Relaxed surfaces of SmN (Fm-3m)

Miller indices refer to the conventional cell with roughly a = 5.1 Å. A slab's termination, or an adsorbate's site, needn't be the most stable one. Unless it was free, the lattice is the bulk crystal's, which may come from another functional.

A (100) slab (6 N and 6 Sm atoms), relaxed in r2SCAN:
12
Lattice="3.574 0 0 0 3.574 0 0 0 28.0961" pbc="T T F"
Sm 0 0 7.801
N 1.787 1.787 7.878
N 0 0 10.209
Sm 1.787 1.787 10.252
Sm 0 0 12.79
N 1.787 1.787 12.809
N 0 0 15.287
Sm 1.787 1.787 15.306
Sm 0 0 17.844
N 1.787 1.787 17.887
N 0 0 20.218
Sm 1.787 1.787 20.295
